Relaxed structures from a DFT study of the 180° domain wall on (11-20) in wurtzite Al0.833Mg0.083Zr0.083N

They can include metastable forms and reference structures, such as a clean host or a free molecule. Learned potentials proposed many of the starting structures, and made any amorphous part.

The alloy with the wall at one place (Al100Mg10N120Zr10), relaxed in r2SCAN+rVV10:
240
Lattice="10.0178 0 -0.0061 0 10.9918 0.0154 -0.0147 2.7805 23.8608" pbc="T T T"
N 2.612 3.042 0.842
N 7.853 3.04 0.842
Al 9.814 3.05 0.816
Al 7.286 4.845 0.794
N 0.267 4.856 0.823
N 7.92 8.312 0.788
Al 9.859 8.426 0.812
N 2.755 8.565 0.817
N 5.461 10.143 0.805
N 0.126 10.341 0.826
Al 2.127 10.334 0.806
Zr 7.559 10.314 0.756
Mg 4.75 3.132 0.87
Al 2.197 4.827 0.862
N 5.419 5 0.906
Al 4.675 8.469 0.889
N 7.899 5.83 2.306
N 0.397 7.534 2.3
N 2.693 0.304 2.357
Zr 4.78 0.29 2.37
N 0.269 2.134 2.42
Al 2.158 2.153 2.377
Al 7.302 2.157 2.419
N 2.797 5.772 2.407
Al 4.689 5.79 2.382
Al 9.806 5.795 2.355
Al 2.239 7.614 2.4
N 5.303 7.587 2.408
Al 7.209 7.594 2.364
N 7.828 0.348 2.542
Al 9.783 0.33 2.481
N 5.434 2.184 2.567
N 7.699 8.53 3.905
N 2.863 8.617 3.87
N 7.906 2.926 4.042
N 2.775 3.001 3.978
Al 4.68 3.048 4.037
Al 9.811 3.01 4.022
Al 2.211 4.847 3.987
N 0.242 4.866 3.998
N 5.245 4.86 3.969
Zr 7.314 4.879 4.017
Al 4.729 8.495 3.965
Mg 9.777 8.524 3.96
Al 2.2 10.367 4.011
N 0.341 10.494 4.023
N 5.343 10.318 4.143
Al 7.267 10.339 4.073
N 2.82 5.632 5.544
N 5.341 7.508 5.481
Mg 2.213 7.589 5.548
Al 7.287 7.652 5.488
N 0.336 2.135 5.609
Al 2.233 2.135 5.602
N 5.316 2.145 5.581
Al 7.229 2.089 5.606
Al 4.674 5.703 5.582
Al 9.804 5.808 5.643
N 2.822 11.299 5.585
N 7.847 11.308 5.588
Al 9.762 11.323 5.569
Al 4.713 11.357 5.61
N 7.867 5.857 5.738
N 0.213 7.572 5.673
N 7.774 8.676 7.009
N 7.843 2.996 7.149
N 5.376 4.802 7.057
Al 2.226 4.864 7.147
Al 9.787 8.585 7.087
N 2.821 3.023 7.179
Al 9.757 3.023 7.173
Al 4.73 3.051 7.171
N 0.306 4.814 7.163
Al 7.229 4.787 7.195
Zr 4.752 8.577 7.172
N 0.288 10.414 7.167
Al 2.192 10.446 7.184
Al 7.268 10.495 7.157
N 5.365 10.559 7.193
N 2.735 8.657 7.283
N 2.677 5.888 8.613
Al 7.24 2.143 8.748
N 5.343 2.168 8.739
Al 2.14 7.619 8.747
Zr 7.454 7.593 8.721
N 2.817 11.31 8.748
N 7.836 11.321 8.744
Al 9.75 11.326 8.733
N 0.318 2.127 8.756
Al 2.24 2.142 8.771
N 7.868 5.587 8.786
Mg 4.699 5.711 8.781
Al 9.838 5.686 8.758
N 0.132 7.64 8.753
Al 4.713 11.387 8.784
N 5.404 7.696 8.897
N 2.869 2.911 10.335
N 7.847 2.969 10.33
Al 9.748 3.032 10.34
N 0.229 4.822 10.347
Mg 2.274 4.858 10.326
N 2.755 8.562 10.34
Al 9.837 8.626 10.333
N 0.348 10.417 10.302
Al 2.244 10.412 10.327
N 5.298 10.374 10.315
Al 7.196 10.496 10.313
Al 4.735 3.018 10.367
Al 7.222 4.737 10.388
Al 4.673 8.584 10.394
N 7.932 8.752 10.359
N 5.351 4.799 10.491
N 5.354 2.02 11.8
Al 9.743 11.339 11.814
N 0.335 2.106 11.913
Al 2.275 2.109 11.888
Al 7.218 2.115 11.894
N 7.88 5.674 11.898
Al 9.843 5.742 11.872
Al 4.686 5.817 11.924
N 0.203 7.616 11.881
Al 2.211 7.614 11.894
N 5.309 7.669 11.927
N 2.803 11.28 11.907
Al 4.726 11.321 11.865
N 7.827 11.321 11.857
N 2.781 5.9 11.988
Zr 7.412 7.625 11.996
N 9.794 10.297 13.424
Al 0.435 3.131 13.518
Mg 5.336 3.11 13.512
N 7.451 3.065 13.489
N 2.307 8.578 13.525
Al 2.937 10.337 13.526
N 4.847 10.374 13.535
Al 7.873 10.422 13.488
N 2.361 3.087 13.552
Al 7.971 4.808 13.577
Al 2.911 4.931 13.59
N 9.896 4.894 13.553
N 4.793 5.014 13.576
Al 0.397 8.514 13.55
Al 5.347 8.591 13.609
N 7.286 8.666 13.763
N 9.785 7.578 15.003
Al 5.386 11.368 15.038
N 7.346 11.429 14.976
Al 2.972 2.207 15.112
Al 7.891 2.262 15.063
N 9.814 2.297 15.113
Al 0.415 5.815 15.119
Al 5.408 5.798 15.086
N 7.332 5.774 15.093
Al 2.903 7.646 15.099
N 4.818 7.619 15.082
Zr 0.398 11.335 15.097
N 2.459 11.333 15.096
N 4.817 2.102 15.208
N 2.304 5.833 15.155
Al 7.943 7.554 15.167
N 4.828 4.873 16.642
N 2.456 8.672 16.563
Al 0.414 3.147 16.725
N 2.307 3.059 16.677
Al 5.405 3.077 16.669
N 7.331 3.064 16.694
Al 2.903 4.894 16.709
Al 7.913 4.894 16.701
N 9.807 4.923 16.696
Mg 0.44 8.499 16.726
Al 5.34 8.457 16.655
Al 3.01 10.389 16.695
N 5.03 10.389 16.68
Zr 7.702 10.371 16.732
N 7.301 8.36 16.752
N 9.751 10.481 16.821
N 4.809 2.2 18.246
Al 5.41 5.725 18.224
N 4.871 7.511 18.161
Mg 2.791 7.595 18.246
N 2.339 11.346 18.241
Al 2.901 2.201 18.271
Al 7.925 2.236 18.297
N 9.833 2.187 18.277
N 2.252 5.648 18.273
Al 0.403 5.77 18.321
N 7.336 5.76 18.289
Al 7.983 7.539 18.338
Al 0.433 11.377 18.331
Al 5.364 11.43 18.254
N 9.849 7.562 18.425
N 7.276 11.42 18.463
N 4.778 4.879 19.735
N 4.712 10.487 19.722
Al 5.385 3.147 19.795
Al 2.901 4.899 19.849
Zr 5.321 8.506 19.84
Al 2.797 10.424 19.849
Al 0.42 3.1 19.857
N 2.297 3.059 19.858
N 7.313 3.094 19.851
Al 7.919 4.914 19.892
N 9.821 4.87 19.89
Al 0.447 8.546 19.906
N 7.432 8.607 19.869
Al 8.017 10.421 19.915
N 9.905 10.427 19.876
N 2.342 8.632 19.988
N 4.717 13.228 21.305
N 2.299 5.822 21.445
N 7.43 5.876 21.42
N 9.872 13.144 21.413
Al 7.99 13.2 21.37
Al 0.403 5.824 21.452
Mg 5.359 5.777 21.497
Al 2.843 7.647 21.532
Al 7.983 7.634 21.462
N 9.871 7.666 21.48
Al 0.454 11.344 21.459
N 2.374 11.35 21.473
N 7.442 11.338 21.49
Zr 5.335 11.359 21.487
Al 2.832 13.219 21.456
N 4.721 7.745 21.596
N 7.494 3.166 22.876
Al 0.326 3.146 22.981
N 2.23 3.083 23.034
Mg 5.366 3.15 22.965
N 9.843 4.938 23.02
Al 7.924 4.987 22.972
Al 0.407 8.574 23.027
N 7.344 8.572 22.967
Al 8.015 10.293 22.986
N 9.918 10.39 22.973
Al 2.887 4.914 23.064
N 4.702 4.903 23.104
N 2.295 8.584 23.082
Al 5.391 8.577 23.105
Al 2.806 10.367 23.058
N 4.736 10.332 23.151

The alloy with the wall at one place (Al100Mg10N120Zr10), relaxed in r2SCAN+rVV10:
240
Lattice="10.0178 0 -0.0046 0 10.9918 0.0149 -0.0112 2.7794 23.8761" pbc="T T T"
N 0.394 10.22 0.646
Al 2.325 10.291 0.741
N 7.819 3.027 0.836
N 2.715 3.051 0.762
Mg 4.808 3.055 0.806
Al 9.771 3.109 0.781
N 0.28 4.87 0.806
Al 2.239 4.852 0.838
N 2.899 8.531 0.808
Al 9.812 8.476 0.812
N 5.304 10.346 0.839
Al 7.213 10.378 0.811
Al 7.234 4.803 0.894
N 5.377 4.969 0.89
Al 4.78 8.537 0.868
N 7.849 8.619 1.018
N 2.69 0.312 2.347
Al 4.648 0.31 2.349
Zr 9.952 0.328 2.317
N 7.857 0.373 2.272
Al 2.287 2.22 2.344
N 0.389 7.532 2.253
Al 2.253 7.581 2.342
Al 7.203 2.177 2.387
N 0.366 2.314 2.4
N 2.833 5.764 2.413
Al 4.732 5.769 2.391
N 7.866 5.771 2.403
Al 9.779 5.774 2.371
N 5.336 7.599 2.385
N 5.348 2.016 2.497
Al 7.224 7.542 2.464
Al 4.744 3.03 3.945
N 5.356 4.821 3.915
Al 4.667 8.469 3.911
N 2.8 8.569 3.864
N 5.172 10.348 3.949
N 2.834 3.021 3.965
N 7.851 3.029 3.969
Al 9.762 3.116 4.006
N 0.328 4.901 3.992
Al 2.247 4.861 3.994
Al 7.253 4.854 3.978
N 7.762 8.43 4.008
Mg 9.856 8.43 3.999
Al 2.266 10.346 4.001
Zr 7.26 10.361 3.998
N 0.333 10.447 4.1
N 5.368 7.485 5.392
N 5.322 2.134 5.524
Al 4.74 5.672 5.491
Al 4.675 11.367 5.489
N 0.34 2.171 5.567
Al 2.243 2.164 5.56
Al 7.233 2.202 5.569
N 2.873 5.63 5.564
N 7.844 5.717 5.553
Al 9.755 5.769 5.602
Al 7.322 7.512 5.568
Mg 2.191 7.555 5.571
N 2.787 11.297 5.589
Al 9.805 11.359 5.639
N 0.185 7.533 5.731
N 7.896 11.389 5.676
N 5.382 4.841 7.013
N 5.431 10.462 6.97
Al 4.743 3.112 7.07
N 7.865 3.067 7.103
Al 9.754 3.071 7.13
Al 7.241 4.877 7.141
Zr 4.805 8.476 7.112
N 2.828 3.021 7.163
N 0.319 4.844 7.17
Al 2.237 4.874 7.157
N 7.735 8.547 7.156
Al 9.71 8.507 7.172
N 0.243 10.38 7.193
Al 2.141 10.38 7.16
Al 7.336 10.396 7.175
N 2.781 8.632 7.282
N 5.431 2.212 8.578
N 0.276 2.115 8.697
Al 2.167 2.172 8.729
Al 7.302 2.199 8.655
N 2.687 5.812 8.733
N 7.859 5.821 8.695
Al 9.766 5.806 8.723
N 2.704 11.32 8.743
Zr 4.781 11.337 8.733
Mg 4.752 5.74 8.763
N 0.268 7.65 8.774
Al 2.165 7.608 8.777
Al 7.282 7.604 8.784
N 7.77 11.302 8.785
Al 9.718 11.304 8.764
N 5.409 7.71 8.866
N 7.939 3.137 10.145
Mg 4.707 3.129 10.238
Al 9.91 3.115 10.25
N 2.597 3.048 10.323
N 0.285 4.918 10.312
Al 2.216 4.903 10.303
Al 7.252 4.935 10.287
N 7.871 8.534 10.302
N 2.746 8.557 10.313
Al 9.78 8.571 10.316
Al 2.172 10.329 10.298
Al 7.263 10.266 10.311
N 0.261 10.39 10.304
N 5.45 4.868 10.355
Al 4.68 8.519 10.368
N 5.345 10.268 10.387
N 4.808 1.946 11.912
Al 2.841 2.075 11.908
Zr 7.846 2.152 11.907
Al 7.969 7.599 11.937
N 7.31 11.191 11.947
N 2.331 11.264 11.932
N 9.936 2.145 11.971
Al 0.352 5.838 11.966
N 2.289 5.838 11.978
N 7.559 5.804 11.991
Mg 5.402 5.895 11.993
Al 2.866 7.631 12.001
N 9.889 7.65 11.977
N 4.737 7.757 12.018
Al 5.37 11.191 12.002
Al 0.422 11.276 11.985
N 7.268 8.602 13.41
N 9.785 10.309 13.414
N 2.438 3.07 13.53
Al 7.994 4.912 13.545
Al 2.834 4.96 13.537
Al 0.447 8.574 13.512
Al 5.345 8.576 13.507
Al 2.899 10.405 13.542
Al 7.948 10.366 13.499
Al 0.481 3.084 13.582
Zr 5.205 3.074 13.575
N 9.896 4.894 13.567
N 2.332 8.565 13.571
N 4.824 10.379 13.56
N 7.314 3.132 13.653
N 4.696 4.999 13.678
N 2.364 11.374 14.987
N 9.802 2.303 15.129
N 2.317 5.809 15.146
Al 2.908 7.63 15.138
N 4.912 7.645 15.123
N 9.871 7.642 15.12
Zr 7.814 7.654 15.143
Al 5.407 11.245 15.118
Mg 0.364 11.312 15.112
N 7.369 11.308 15.084
Al 2.848 2.106 15.186
Al 7.948 2.17 15.194
N 7.283 5.674 15.155
Al 0.438 5.802 15.161
Al 5.346 5.813 15.188
N 4.806 2.063 15.339
Mg 2.785 10.341 16.635
N 4.872 10.279 16.595
Al 0.389 3.107 16.706
N 2.286 3.103 16.713
N 7.317 3.084 16.745
Al 2.888 4.916 16.737
N 4.802 4.913 16.733
N 9.823 4.93 16.735
N 2.277 8.39 16.696
Al 7.96 10.439 16.692
Al 5.408 3.148 16.774
Al 7.925 4.869 16.758
Al 0.433 8.532 16.779
Al 5.352 8.511 16.754
N 7.301 8.639 16.884
N 9.833 10.327 16.869
N 4.771 7.562 18.205
N 7.296 11.448 18.16
Al 7.944 2.238 18.299
N 9.85 2.167 18.296
Al 2.835 2.274 18.326
N 4.747 2.401 18.35
Al 0.413 5.803 18.333
N 2.305 5.776 18.328
Al 5.378 5.82 18.315
N 7.312 5.796 18.295
Al 2.892 7.614 18.28
N 9.826 7.605 18.326
Al 0.52 11.346 18.299
Zr 5.157 11.374 18.256
Al 7.935 7.581 18.362
N 2.437 11.428 18.392
N 2.315 8.611 19.775
Zr 7.923 10.382 19.817
Al 0.404 3.102 19.877
N 2.293 3.099 19.909
N 7.32 3.101 19.874
Al 5.398 3.175 19.937
Al 2.898 4.918 19.926
Al 7.909 4.912 19.889
N 9.803 4.896 19.885
N 4.823 4.951 19.902
Mg 5.309 8.447 19.947
N 7.428 8.436 19.942
Al 0.464 8.513 19.892
Al 2.844 10.386 19.931
N 9.986 10.426 19.917
N 4.78 10.436 20.005
N 7.232 11.492 21.41
N 9.828 13.156 21.436
N 2.247 5.679 21.479
N 7.35 5.747 21.484
Al 0.412 5.784 21.494
Al 5.409 5.807 21.519
Al 7.951 7.528 21.506
Mg 2.873 7.617 21.521
N 9.87 7.626 21.491
N 2.358 11.345 21.534
Al 0.463 11.36 21.518
Al 5.312 11.391 21.487
Al 2.907 13.184 21.46
N 4.802 13.176 21.459
Al 7.929 13.258 21.457
N 4.879 7.541 21.64
Al 0.453 3.111 22.952
N 2.355 3.084 23.015
Al 5.368 3.097 23.016
N 7.316 3.068 23.033
N 4.816 4.807 22.955
Al 2.927 4.899 23.018
Al 0.419 8.609 23.039
N 9.766 10.407 22.989
Al 7.884 4.87 23.061
N 9.803 4.859 23.063
N 7.363 8.416 23.054
Al 5.353 8.493 23.074
Al 2.954 10.389 23.063
N 5.015 10.415 23.079
Zr 7.65 10.395 23.113
N 2.297 8.703 23.157

The alloy with the wall at one place (Al100Mg10N120Zr10), relaxed in r2SCAN+rVV10:
240
Lattice="10.0178 0 0 0 10.9918 0 -0.0222 2.8118 23.8723" pbc="T T T"
N 0.394 10.22 0.646
Al 2.325 10.291 0.74
N 7.822 3.028 0.836
N 2.716 3.051 0.761
Mg 4.809 3.056 0.802
Al 9.772 3.108 0.786
N 0.282 4.87 0.805
Al 2.24 4.852 0.837
N 2.9 8.531 0.808
Al 9.813 8.476 0.816
N 5.306 10.346 0.834
Al 7.215 10.379 0.809
Al 7.235 4.804 0.892
N 5.379 4.97 0.888
Al 4.781 8.538 0.866
N 7.85 8.619 1.017
N 2.69 0.311 2.346
Al 4.649 0.31 2.341
Zr 9.956 0.327 2.324
N 7.86 0.373 2.271
Al 2.288 2.22 2.342
N 0.39 7.533 2.254
Al 2.255 7.581 2.343
Al 7.206 2.177 2.386
N 0.367 2.313 2.401
N 2.835 5.764 2.412
Al 4.733 5.769 2.388
N 7.868 5.772 2.402
Al 9.781 5.774 2.374
N 5.338 7.598 2.382
N 5.351 2.015 2.491
Al 7.225 7.543 2.463
Al 4.747 3.029 3.938
N 5.358 4.82 3.911
Al 4.669 8.468 3.908
N 2.803 8.567 3.867
N 5.171 10.348 3.936
N 2.836 3.02 3.963
N 7.854 3.029 3.971
Al 9.765 3.116 4.013
N 0.331 4.902 3.991
Al 2.25 4.861 3.994
Al 7.254 4.855 3.976
N 7.763 8.431 4.007
Mg 9.857 8.43 4.007
Al 2.27 10.344 4.004
Zr 7.259 10.363 3.995
N 0.339 10.445 4.102
N 5.367 7.483 5.389
N 5.327 2.132 5.514
Al 4.742 5.672 5.486
Al 4.675 11.365 5.475
N 0.343 2.171 5.572
Al 2.244 2.162 5.556
Al 7.239 2.201 5.57
N 2.876 5.627 5.565
N 7.845 5.717 5.551
Al 9.754 5.771 5.601
Al 7.321 7.511 5.565
Mg 2.189 7.553 5.574
N 2.79 11.294 5.593
Al 9.816 11.36 5.644
N 0.187 7.534 5.736
N 7.908 11.389 5.671
N 5.447 10.436 6.927
N 5.392 4.834 7.004
Al 4.73 3.115 7.054
N 7.879 3.066 7.109
Al 7.248 4.87 7.138
Zr 4.785 8.471 7.108
N 2.825 3.024 7.155
Al 9.765 3.067 7.152
N 0.317 4.837 7.156
Al 2.228 4.872 7.16
N 7.756 8.549 7.15
Al 9.715 8.513 7.184
N 0.257 10.391 7.205
Al 2.159 10.388 7.189
Al 7.342 10.384 7.157
N 2.76 8.629 7.3
N 5.413 2.218 8.531
Al 7.294 2.191 8.635
N 0.281 2.125 8.721
Al 2.215 2.147 8.711
N 2.614 5.81 8.728
Mg 4.77 5.75 8.721
N 7.856 5.81 8.683
Al 9.826 5.81 8.705
Al 7.307 7.589 8.748
N 2.771 11.318 8.749
Zr 4.881 11.326 8.705
Al 9.731 11.337 8.747
Al 2.147 7.591 8.764
N 0.21 7.656 8.779
N 5.408 7.679 8.816
N 7.722 11.306 8.761
N 7.475 3.12 10.241
Mg 5.31 3.12 10.317
Al 0.431 3.117 10.364
N 2.328 3.057 10.367
Al 2.91 4.909 10.394
Al 7.943 4.934 10.359
N 9.87 4.889 10.384
N 7.389 8.524 10.397
Al 0.363 8.575 10.416
N 2.269 8.551 10.409
Al 2.867 10.299 10.41
Al 7.925 10.288 10.381
N 9.825 10.395 10.373
N 4.717 4.902 10.469
Al 5.448 8.508 10.473
N 4.807 10.267 10.473
N 4.787 1.945 11.905
Al 2.867 2.092 11.891
Zr 7.906 2.125 11.91
Al 0.393 5.823 11.94
Al 7.966 7.606 11.925
Al 0.45 11.246 11.946
N 7.261 11.161 11.911
N 2.326 11.262 11.919
N 9.981 2.14 11.974
N 2.274 5.841 11.968
N 7.491 5.797 11.978
Mg 5.415 5.872 11.969
Al 2.902 7.642 11.953
N 9.849 7.64 11.972
N 4.76 7.77 11.989
Al 5.357 11.179 11.984
N 7.266 8.592 13.427
N 9.782 10.308 13.405
N 2.452 3.077 13.531
Al 7.984 4.907 13.54
Al 2.844 4.971 13.535
Al 0.446 8.567 13.513
Al 5.334 8.575 13.521
Al 7.934 10.359 13.495
Al 0.496 3.089 13.59
Zr 5.2 3.075 13.57
N 7.318 3.118 13.634
N 9.889 4.899 13.559
N 2.342 8.557 13.558
Al 2.9 10.403 13.553
N 4.825 10.382 13.57
N 4.707 5.004 13.689
N 2.359 11.378 14.988
N 9.803 2.307 15.132
N 7.284 5.67 15.15
N 2.315 5.809 15.146
Al 2.904 7.629 15.135
N 4.907 7.644 15.129
N 9.874 7.642 15.124
Al 5.408 11.248 15.119
Mg 0.359 11.313 15.102
N 7.371 11.31 15.078
Al 2.852 2.109 15.185
Al 7.948 2.173 15.188
Al 0.436 5.8 15.153
Al 5.348 5.815 15.194
Zr 7.817 7.651 15.152
N 4.809 2.066 15.337
Mg 2.784 10.345 16.635
N 4.872 10.283 16.597
Al 0.39 3.108 16.705
N 2.287 3.104 16.713
N 7.317 3.084 16.74
Al 2.888 4.917 16.736
N 4.802 4.915 16.738
N 9.823 4.931 16.737
N 2.277 8.393 16.695
Al 7.961 10.441 16.69
Al 5.408 3.15 16.773
Al 7.927 4.869 16.756
Al 0.435 8.535 16.778
Al 5.349 8.514 16.756
N 7.299 8.643 16.888
N 9.834 10.329 16.871
N 4.771 7.564 18.207
N 7.298 11.45 18.157
Al 7.944 2.24 18.296
N 9.85 2.168 18.3
Al 2.836 2.275 18.326
N 4.747 2.402 18.349
Al 0.413 5.804 18.33
N 2.305 5.778 18.327
Al 5.378 5.822 18.317
N 7.313 5.798 18.293
Al 2.892 7.616 18.279
N 9.825 7.607 18.329
Al 0.52 11.347 18.296
Zr 5.159 11.376 18.257
Al 7.934 7.584 18.363
N 2.436 11.43 18.392
N 2.315 8.612 19.775
Zr 7.924 10.383 19.815
Al 0.405 3.103 19.876
N 2.293 3.1 19.909
N 7.32 3.102 19.871
Al 5.398 3.176 19.935
Al 2.898 4.92 19.925
Al 7.91 4.914 19.887
N 9.804 4.897 19.888
N 4.823 4.952 19.903
Mg 5.309 8.449 19.948
N 7.429 8.437 19.943
Al 0.464 8.514 19.891
Al 2.844 10.387 19.93
N 9.986 10.428 19.92
N 4.78 10.437 20.005
N 7.233 11.493 21.408
N 9.828 13.157 21.439
N 2.247 5.68 21.478
N 7.351 5.749 21.483
Al 0.412 5.785 21.493
Al 5.41 5.808 21.519
Al 7.952 7.529 21.506
Mg 2.873 7.618 21.52
N 9.871 7.627 21.494
N 2.358 11.346 21.534
Al 0.464 11.361 21.516
Al 5.312 11.392 21.486
Al 2.907 13.185 21.459
N 4.803 13.177 21.457
Al 7.929 13.259 21.455
N 4.879 7.541 21.64
Al 0.454 3.111 22.952
N 2.355 3.084 23.015
Al 5.37 3.097 23.013
N 7.317 3.07 23.031
N 4.816 4.807 22.954
Al 2.927 4.899 23.017
Al 0.42 8.61 23.038
N 9.767 10.408 22.993
Al 7.886 4.871 23.06
N 9.805 4.86 23.067
N 7.365 8.417 23.054
Al 5.354 8.495 23.073
Al 2.955 10.389 23.062
N 5.015 10.416 23.078
Zr 7.652 10.397 23.112
N 2.298 8.704 23.157

The alloy with the wall at one place (Al100Mg10N120Zr10), relaxed in r2SCAN+rVV10:
240
Lattice="10.0178 0 0 0 10.9918 0 -0.0222 2.8118 23.8723" pbc="T T T"
N 0.402 10.221 0.651
Al 2.333 10.294 0.745
N 7.827 3.03 0.84
N 2.724 3.053 0.766
Mg 4.816 3.057 0.809
Al 9.778 3.11 0.79
N 0.289 4.872 0.81
Al 2.247 4.854 0.842
N 2.907 8.533 0.813
Al 9.82 8.477 0.822
N 5.312 10.348 0.843
Al 7.221 10.38 0.815
Al 7.242 4.806 0.897
N 5.385 4.971 0.893
Al 4.788 8.539 0.871
N 7.857 8.621 1.022
Zr 9.962 0.33 2.327
N 7.867 0.375 2.276
Al 2.296 2.222 2.347
N 0.399 7.534 2.258
Al 2.263 7.583 2.347
N 2.7 0.313 2.351
Al 4.658 0.312 2.352
Al 7.213 2.178 2.39
N 0.376 2.315 2.403
N 2.843 5.766 2.418
Al 4.741 5.771 2.395
N 7.876 5.773 2.406
Al 9.789 5.775 2.38
N 5.346 7.6 2.388
N 5.358 2.017 2.5
Al 7.234 7.544 2.468
Al 4.755 3.032 3.948
N 5.367 4.823 3.919
Al 4.679 8.47 3.914
N 2.812 8.57 3.87
N 2.846 3.023 3.968
N 7.863 3.031 3.972
Al 9.774 3.117 4.014
N 0.34 4.902 3.996
Al 2.259 4.862 3.999
Al 7.264 4.856 3.98
N 7.775 8.432 4.011
Mg 9.869 8.431 4.011
Al 2.278 10.347 4.005
N 5.183 10.349 3.951
Zr 7.271 10.363 4.001
N 0.346 10.447 4.104
N 5.382 7.486 5.395
N 5.335 2.136 5.526
Al 4.752 5.673 5.496
Al 4.687 11.369 5.49
N 0.353 2.171 5.569
Al 2.255 2.165 5.563
Al 7.246 2.203 5.57
N 2.886 5.631 5.57
N 7.857 5.719 5.555
Al 9.767 5.769 5.61
Al 7.337 7.513 5.571
Mg 2.204 7.555 5.578
N 2.801 11.297 5.593
Al 9.82 11.36 5.647
N 0.199 7.532 5.739
N 7.911 11.391 5.678
N 5.395 4.841 7.018
N 5.45 10.463 6.967
Al 4.754 3.112 7.073
N 7.879 3.07 7.102
Al 9.769 3.068 7.141
Al 7.255 4.879 7.142
Zr 4.816 8.479 7.114
N 2.84 3.023 7.165
N 0.332 4.842 7.172
Al 2.251 4.876 7.165
Al 9.732 8.507 7.187
N 7.756 8.551 7.157
N 0.26 10.38 7.196
Al 2.16 10.384 7.169
Al 7.354 10.398 7.177
N 2.792 8.631 7.293
N 5.438 2.219 8.582
N 0.288 2.11 8.705
Al 2.182 2.171 8.728
Al 7.316 2.205 8.652
N 2.694 5.809 8.746
N 7.871 5.826 8.692
Al 9.783 5.807 8.723
N 2.731 11.317 8.747
Zr 4.814 11.336 8.732
Mg 4.774 5.73 8.773
Al 2.188 7.611 8.788
Al 7.3 7.612 8.774
N 0.281 7.655 8.791
N 7.781 11.298 8.788
Al 9.738 11.296 8.77
N 5.422 7.719 8.863
N 7.962 3.148 10.147
N 2.618 3.047 10.327
Mg 4.694 3.116 10.278
Al 9.864 3.102 10.267
N 0.281 4.915 10.328
Al 2.187 4.91 10.33
Al 7.271 4.953 10.298
N 7.87 8.516 10.334
Al 2.201 10.347 10.336
Al 7.277 10.281 10.349
N 0.316 10.366 10.312
N 5.49 4.864 10.39
Al 4.715 8.515 10.399
Al 9.757 8.532 10.368
N 2.813 8.555 10.351
N 5.381 10.304 10.434
N 5.384 1.953 11.841
Zr 7.456 2.139 11.844
N 0.191 2.13 11.94
Al 2.185 2.102 11.87
N 2.632 5.799 11.916
N 7.872 5.845 11.932
Al 9.814 5.848 11.9
Mg 4.745 5.858 11.874
N 0.323 7.647 11.916
Al 2.245 7.603 11.902
Al 7.194 7.611 11.855
N 5.32 7.749 11.927
Al 4.716 11.231 11.912
N 7.9 11.164 11.856
Al 9.836 11.231 11.899
N 2.783 11.298 11.861
N 2.441 3.06 13.541
Al 5.344 8.611 13.536
N 7.296 8.638 13.479
N 9.849 10.282 13.483
Al 7.985 10.354 13.544
Al 0.427 3.1 13.608
Zr 5.103 3.052 13.58
Al 7.944 4.89 13.565
N 9.873 4.894 13.581
Al 2.811 4.954 13.551
Al 0.469 8.571 13.557
N 2.389 8.552 13.566
Al 2.871 10.389 13.578
N 4.818 10.396 13.564
N 7.271 3.134 13.664
N 4.706 4.983 13.705
N 2.351 11.374 15.003
N 9.782 2.308 15.147
N 2.309 5.806 15.149
Al 2.924 7.621 15.135
N 4.908 7.644 15.123
N 9.891 7.634 15.132
Al 5.418 11.246 15.111
Mg 0.364 11.326 15.13
N 7.371 11.319 15.085
Al 2.83 2.1 15.209
Al 7.925 2.183 15.185
N 7.274 5.677 15.155
Al 0.433 5.797 15.159
Al 5.351 5.815 15.189
Zr 7.835 7.651 15.153
N 4.793 2.054 15.358
Mg 2.792 10.338 16.644
N 4.879 10.28 16.592
Al 0.378 3.111 16.718
N 2.277 3.106 16.723
Al 2.886 4.918 16.742
N 4.799 4.919 16.74
N 9.817 4.934 16.745
N 2.284 8.388 16.694
Al 7.96 10.443 16.697
N 7.31 3.088 16.751
Al 5.404 3.154 16.78
Al 7.92 4.871 16.761
Al 0.442 8.534 16.786
Al 5.357 8.512 16.754
N 7.306 8.642 16.889
N 9.833 10.327 16.884
N 4.774 7.566 18.208
N 7.295 11.453 18.161
Al 7.941 2.242 18.302
N 9.848 2.168 18.309
Al 2.835 2.277 18.335
Al 0.413 5.806 18.337
N 2.305 5.779 18.332
Al 5.378 5.823 18.32
N 7.313 5.801 18.298
Al 2.896 7.616 18.282
N 9.829 7.608 18.335
Al 0.521 11.347 18.306
Zr 5.158 11.378 18.254
N 4.745 2.405 18.357
Al 7.937 7.586 18.366
N 2.439 11.43 18.395
N 2.319 8.614 19.777
Zr 7.926 10.385 19.818
Al 0.405 3.104 19.883
N 2.294 3.102 19.916
N 7.321 3.105 19.878
Al 5.4 3.178 19.942
Al 2.9 4.921 19.93
Al 7.911 4.916 19.892
N 9.806 4.899 19.894
N 4.825 4.954 19.907
N 7.433 8.44 19.947
Al 0.467 8.515 19.896
Mg 5.313 8.451 19.949
Al 2.849 10.389 19.935
N 9.989 10.429 19.929
N 4.785 10.441 20.005
N 7.237 11.495 21.413
N 9.832 13.158 21.447
N 2.251 5.682 21.484
Al 0.416 5.787 21.498
Al 5.414 5.811 21.523
N 7.355 5.751 21.488
Al 7.956 7.531 21.51
Mg 2.878 7.62 21.524
N 9.876 7.629 21.5
N 2.363 11.348 21.538
Al 0.468 11.362 21.523
Al 5.317 11.394 21.489
Al 2.911 13.187 21.466
N 4.806 13.179 21.464
Al 7.933 13.261 21.461
N 4.884 7.545 21.643
Al 0.459 3.113 22.958
N 2.36 3.087 23.02
Al 5.375 3.099 23.02
N 7.322 3.071 23.038
N 4.822 4.81 22.959
Al 2.933 4.902 23.023
Al 0.426 8.611 23.044
N 9.773 10.409 22.999
Al 7.89 4.873 23.065
N 9.81 4.862 23.071
N 7.37 8.419 23.058
Al 5.359 8.496 23.078
Al 2.961 10.391 23.067
N 5.022 10.418 23.082
Zr 7.657 10.399 23.117
N 2.304 8.706 23.161
